Relaxed crystal structures

ThZrCo4 (R3m), relaxed in r2SCAN:
{"group": "R3m", "cell": {"a": 4.914, "c": 13.019}, "sites": [["Th", "3a", 0, 0, 0], ["Zr", "3a", 0, 0, 0.2422], ["Co", "3a", 0, 0, 0.6205], ["Co", "9b", 0.1665, 0.8335, 0.4576]]}

ThCo4Sn (F-43m), relaxed in r2SCAN:
{"group": "F-43m", "cell": {"a": 7.246}, "sites": [["Th", "4a", 0, 0, 0], ["Sn", "4c", 0.25, 0.25, 0.25], ["Co", "16e", 0.6284, 0.6284, 0.6284]]}

ThCo4Sb (F-43m), relaxed in r2SCAN:
{"group": "F-43m", "cell": {"a": 7.266}, "sites": [["Th", "4a", 0, 0, 0], ["Sb", "4c", 0.25, 0.25, 0.25], ["Co", "16e", 0.6184, 0.6184, 0.6184]]}
